Relaxed structures: F-43m AlAs(110) on R-3c AlF3(10-14)

3 cells of AlAs(110) on 2 of AlF3(10-14), with [1-1-2] along [20-2-1]; the film is strained by −0.2% and −2.3% in the plane and +0.8% along its normal. The learned potential PET-MAD placed the film on the substrate, for up to three pairs of terminations. DFT then relaxed up to 6 Å on each side of the interface, with the rest of the substrate held and the rest of the film rigid, and the same atoms of each slab alone.

The strained slab of F-43m AlAs(110) alone (27 Al and 27 As atoms), relaxed in r2SCAN+rVV10:
54
Lattice="0 6.9255 0 -9.5902 0 0 0 0 30.24" pbc="T T F"
As -7.405 1.574 6.814
As -1.011 3.882 6.814
As -4.208 6.191 6.814
Al -5.12 1.378 7.503
Al -8.317 3.686 7.503
Al -1.923 5.995 7.503
Al -8.063 0.589 8.969
Al -1.67 2.897 8.969
Al -4.866 5.206 8.969
As -0.901 0.574 9.087
As -4.097 2.883 9.087
As -7.294 5.191 9.087
As -7.311 1.696 11.056
Al -4.88 1.714 11.104
Al -8.077 4.023 11.103
As -0.917 4.005 11.056
As -4.114 6.313 11.056
Al -1.683 6.332 11.103
Al -8.07 0.572 13.099
As -0.903 0.566 13.099
As -4.1 2.874 13.099
Al -1.676 2.88 13.099
As -7.297 5.183 13.099
Al -4.873 5.189 13.099
As -7.297 1.72 15.119
Al -4.873 1.726 15.119
Al -8.07 4.035 15.119
As -0.903 4.029 15.119
As -4.1 6.337 15.119
Al -1.676 6.343 15.119
Al -8.07 0.572 17.139
As -0.903 0.566 17.139
As -4.1 2.874 17.139
Al -1.676 2.88 17.139
As -7.297 5.183 17.139
Al -4.873 5.189 17.139
Al -4.882 1.71 19.133
Al -8.079 4.019 19.133
Al -1.685 6.327 19.133
As -7.312 1.694 19.178
As -0.919 4.003 19.178
As -4.115 6.311 19.178
As -0.902 0.569 21.145
As -4.099 2.878 21.145
As -7.296 5.186 21.145
Al -8.063 0.585 21.272
Al -1.67 2.893 21.272
Al -4.867 5.202 21.272
Al -5.134 1.37 22.722
Al -8.331 3.678 22.722
Al -1.937 5.987 22.722
As -7.41 1.573 23.419
As -1.017 3.882 23.419
As -4.214 6.19 23.419

The interface (59 Al, 27 As and 96 F atoms), relaxed in r2SCAN+rVV10:
182
Lattice="0 6.9255 0 -9.5902 0 0 0 0 51.2" pbc="T T F"
F -7.52 1.108 6.605
F -2.725 1.108 6.605
F -6.388 4.782 6.842
F -1.593 4.782 6.842
Al -7.21 1 8.216
Al -2.415 1 8.216
F -6.756 2.754 8.335
F -1.961 2.754 8.335
Al -7.179 4.502 8.272
Al -2.384 4.502 8.272
F -7.77 6.205 8.356
F -2.975 6.205 8.356
F -5.715 0.606 9.111
F -0.92 0.606 9.111
F -8.71 4.073 9.109
F -3.915 4.073 9.109
F -8.21 1.327 9.663
F -3.415 1.327 9.663
F -6.23 4.785 9.742
F -1.435 4.785 9.742
Al -4.813 0.862 10.675
Al -0.018 0.862 10.675
F -5.307 2.594 10.694
F -0.512 2.594 10.694
Al -9.578 4.321 10.686
Al -4.783 4.321 10.686
F -9.1 6.06 10.707
F -4.305 6.06 10.707
F -6.276 0.455 11.643
F -1.481 0.455 11.643
F -8.109 3.909 11.644
F -3.314 3.909 11.644
F -8.633 1.135 12.173
F -3.838 1.135 12.173
F -5.738 4.587 12.199
F -0.943 4.587 12.199
Al -7.193 0.713 13.179
Al -2.398 0.713 13.179
F -6.708 2.445 13.179
F -1.913 2.445 13.179
Al -7.193 4.176 13.179
Al -2.398 4.176 13.179
F -7.677 5.907 13.179
F -2.882 5.907 13.179
F -5.752 0.306 14.174
F -0.957 0.306 14.174
F -8.634 3.769 14.174
F -3.839 3.769 14.174
F -8.149 0.977 14.678
F -3.354 0.977 14.678
F -6.236 4.44 14.678
F -1.441 4.44 14.678
Al -4.795 0.571 15.673
Al 0 0.571 15.673
F -5.28 2.302 15.673
F -0.484 2.302 15.673
Al -4.795 4.033 15.673
Al 0 4.033 15.673
F -9.106 5.765 15.673
F -4.311 5.765 15.673
F -6.236 0.164 16.668
F -1.441 0.164 16.668
F -8.149 3.627 16.668
F -3.354 3.627 16.668
F -8.634 0.835 17.172
F -3.839 0.835 17.172
F -5.752 4.298 17.172
F -0.957 4.298 17.172
Al -7.193 0.428 18.167
Al -2.398 0.428 18.167
F -6.708 2.159 18.167
F -1.913 2.159 18.167
Al -7.193 3.891 18.167
Al -2.398 3.891 18.167
F -7.677 5.622 18.167
F -2.882 5.622 18.167
F -5.752 0.021 19.163
F -0.957 0.021 19.163
F -8.634 3.484 19.163
F -3.839 3.484 19.163
F -8.149 0.692 19.666
F -3.354 0.692 19.666
F -6.236 4.155 19.666
F -1.441 4.155 19.666
Al -4.795 0.285 20.662
Al 0 0.285 20.662
F -5.28 2.017 20.662
F -0.484 2.017 20.662
Al -4.795 3.748 20.662
Al 0 3.748 20.662
F -9.106 5.479 20.662
F -4.311 5.479 20.662
F -8.123 3.335 21.585
F -6.24 6.798 21.631
F -3.357 3.333 21.702
F -1.442 6.802 21.678
F -3.857 0.539 22.173
F -8.638 0.568 22.169
F -5.758 4.014 22.163
F -0.948 4.003 22.184
Al -7.166 0.153 23.127
F -6.71 1.893 23.147
Al -7.244 3.605 23.119
F -7.688 5.348 23.09
Al -2.433 0.124 23.173
F -1.93 1.843 23.18
Al -2.36 3.597 23.218
F -2.901 5.325 23.159
F -8.729 3.116 23.968
F -3.82 3.362 24.245
F -1.033 6.435 24.174
F -5.74 6.795 24.163
F -6.34 3.988 24.635
F -8.115 0.296 24.65
F -3.354 0.442 24.704
F -1.419 3.714 24.764
F -0.551 1.434 25.511
Al -9.524 6.706 25.506
F -5.208 1.982 25.61
Al -4.915 3.696 25.603
F -9.064 4.986 25.567
Al -4.844 0.238 25.72
Al -9.441 3.131 25.677
F -4.56 5.401 25.719
F -7.943 2.561 26.238
F -6.409 0.273 26.638
F -3.824 3.525 26.972
F -0.122 6.563 27.233
As -3.716 0.454 28.073
As -0.722 3.135 28.102
As -6.898 4.807 28.171
Al -3.072 2.772 28.427
Al -6.119 0.137 28.453
Al -9.246 5.261 28.526
Al -9.465 1.85 30.096
As -7.047 1.601 30.186
Al -3.053 6.28 30.177
Al -6.282 3.916 30.291
As -3.865 3.989 30.338
As -0.641 6.465 30.345
As -3.853 0.518 32.218
As -0.615 2.873 32.222
Al -6.29 0.517 32.256
Al -3.039 2.826 32.297
As -7.047 5.123 32.277
Al -9.46 5.195 32.286
Al -9.461 1.704 34.278
As -7.038 1.698 34.278
Al -6.265 4.012 34.278
As -3.841 4.006 34.278
Al -3.068 6.321 34.278
As -0.644 6.315 34.278
Al -6.265 0.549 36.298
As -3.841 0.543 36.298
Al -3.068 2.858 36.298
As -0.644 2.852 36.298
Al -9.461 5.166 36.298
As -7.038 5.16 36.298
Al -9.461 1.704 38.318
As -7.038 1.698 38.318
Al -6.265 4.012 38.318
As -3.841 4.006 38.318
Al -3.068 6.321 38.318
As -0.644 6.315 38.318
Al -6.256 0.533 40.312
Al -3.059 2.842 40.312
Al -9.453 5.15 40.312
As -3.826 0.517 40.356
As -0.629 2.826 40.356
As -7.023 5.134 40.356
As -7.039 1.701 42.324
As -3.842 4.01 42.324
As -0.646 6.318 42.324
Al -9.468 1.717 42.451
Al -6.271 4.025 42.451
Al -3.075 6.334 42.451
Al -6.004 0.193 43.901
Al -2.807 2.501 43.901
Al -9.201 4.81 43.901
As -3.728 0.397 44.598
As -0.531 2.705 44.598
As -6.924 5.013 44.598

The interface (59 Al, 27 As and 96 F atoms), relaxed in r2SCAN+rVV10:
182
Lattice="0 6.9255 0 -9.5902 0 0 0 0 51.2" pbc="T T F"
F -7.792 1.222 6.614
F -2.997 1.222 6.614
F -6.761 4.644 6.551
F -1.966 4.644 6.551
Al -7.208 1.036 8.138
Al -2.413 1.036 8.138
Al -7.195 4.487 8.123
Al -2.4 4.487 8.123
F -6.686 2.762 8.255
F -1.89 2.762 8.255
F -7.676 6.228 8.258
F -2.881 6.228 8.258
F -5.689 0.614 8.988
F -0.893 0.614 8.988
F -8.694 4.067 8.989
F -3.899 4.067 8.989
F -8.18 1.339 9.595
F -3.385 1.339 9.595
F -6.201 4.794 9.569
F -1.406 4.794 9.569
Al -4.806 0.865 10.556
Al -0.011 0.865 10.556
F -5.294 2.599 10.586
F -0.499 2.599 10.586
Al -9.583 4.33 10.552
Al -4.788 4.33 10.552
F -9.085 6.067 10.575
F -4.29 6.067 10.575
F -6.263 0.437 11.519
F -1.468 0.437 11.519
F -8.127 3.915 11.527
F -3.332 3.915 11.527
F -8.654 1.125 12.07
F -3.859 1.125 12.07
F -5.745 4.593 12.061
F -0.95 4.593 12.061
Al -7.193 0.713 13.048
Al -2.398 0.713 13.048
F -6.708 2.445 13.048
F -1.913 2.445 13.048
Al -7.193 4.176 13.048
Al -2.398 4.176 13.048
F -7.677 5.907 13.048
F -2.882 5.907 13.048
F -5.752 0.306 14.043
F -0.957 0.306 14.043
F -8.634 3.769 14.043
F -3.839 3.769 14.043
F -8.149 0.977 14.547
F -3.354 0.977 14.547
F -6.236 4.44 14.547
F -1.441 4.44 14.547
Al -4.795 0.571 15.542
Al 0 0.571 15.542
F -5.28 2.302 15.542
F -0.484 2.302 15.542
Al -4.795 4.033 15.542
Al 0 4.033 15.542
F -9.106 5.765 15.542
F -4.311 5.765 15.542
F -6.236 0.164 16.538
F -1.441 0.164 16.538
F -8.149 3.627 16.538
F -3.354 3.627 16.538
F -8.634 0.835 17.042
F -3.839 0.835 17.042
F -5.752 4.298 17.042
F -0.957 4.298 17.042
Al -7.193 0.428 18.037
Al -2.398 0.428 18.037
F -6.708 2.159 18.037
F -1.913 2.159 18.037
Al -7.193 3.891 18.037
Al -2.398 3.891 18.037
F -7.677 5.622 18.037
F -2.882 5.622 18.037
F -5.752 0.021 19.032
F -0.957 0.021 19.032
F -8.634 3.484 19.032
F -3.839 3.484 19.032
F -8.149 0.692 19.536
F -3.354 0.692 19.536
F -6.236 4.155 19.536
F -1.441 4.155 19.536
Al -4.795 0.285 20.531
Al 0 0.285 20.531
F -5.28 2.017 20.531
F -0.484 2.017 20.531
Al -4.795 3.748 20.531
Al 0 3.748 20.531
F -9.106 5.479 20.531
F -4.311 5.479 20.531
F -8.124 3.346 21.47
F -6.221 6.784 21.512
F -3.374 3.362 21.58
F -1.387 6.822 21.64
F -8.614 0.584 21.976
F -0.983 3.988 22.043
F -5.744 4.053 22.013
F -3.832 0.543 22.073
F -6.697 1.883 22.931
Al -7.201 0.171 22.954
Al -7.173 3.615 22.95
F -7.646 5.361 23.003
Al -2.4 0.172 23.122
F -1.897 1.871 23.131
Al -2.441 3.618 23.145
F -2.864 5.389 23.11
F -8.645 3.303 23.912
F -5.829 6.764 24.075
F -3.734 3.226 24.187
F -1.076 6.742 24.34
F -8.223 0.479 24.36
F -6.254 3.766 24.468
F -1.327 3.997 24.573
F -3.443 0.364 24.704
F -0.348 1.899 25.508
Al -9.431 3.617 25.477
Al -4.915 0.08 25.558
Al -9.444 0.201 25.613
F -9.029 5.375 25.64
F -5.653 1.676 25.815
F -5.153 5.257 25.847
F -7.795 3.189 26.245
Al -5.961 3.525 26.2
F -7.992 0.679 26.69
F -0.725 3.761 27.053
F -4.406 0.012 27.278
As -1.057 0.491 28.052
As -4.105 3.329 28.063
Al -1.67 2.869 28.274
As -7.122 5.19 28.32
Al -8.234 0.4 28.449
Al -4.793 5.63 28.567
As -7.253 1.83 30.196
Al -4.829 2.114 30.155
As -0.883 4.121 30.246
Al -1.605 6.461 30.233
Al -8.02 4.137 30.273
As -3.979 6.757 30.474
Al -8.005 0.75 32.282
As -0.835 0.731 32.252
Al -1.642 3.046 32.298
As -4.076 3.123 32.264
As -7.28 5.342 32.276
Al -4.861 5.425 32.319
As -7.253 1.923 34.301
Al -4.83 1.929 34.301
Al -8.026 4.237 34.301
As -0.86 4.231 34.301
As -4.057 6.54 34.301
Al -1.633 6.546 34.301
Al -8.026 0.775 36.321
As -0.86 0.769 36.321
As -4.057 3.077 36.321
Al -1.633 3.083 36.321
As -7.253 5.386 36.321
Al -4.83 5.392 36.321
As -7.253 1.923 38.341
Al -4.83 1.929 38.341
Al -8.026 4.237 38.341
As -0.86 4.231 38.341
As -4.057 6.54 38.341
Al -1.633 6.546 38.341
Al -8.035 0.759 40.335
Al -1.642 3.067 40.335
Al -4.838 5.376 40.335
As -0.875 0.743 40.38
As -4.072 3.051 40.38
As -7.269 5.36 40.38
As -7.252 1.927 42.347
As -0.859 4.235 42.347
As -4.055 6.543 42.347
Al -4.823 1.942 42.474
Al -8.02 4.25 42.474
Al -1.626 6.559 42.474
Al -8.287 0.418 43.924
Al -1.893 2.727 43.924
Al -5.09 5.035 43.924
As -0.973 0.622 44.621
As -4.17 2.93 44.621
As -7.367 5.239 44.621
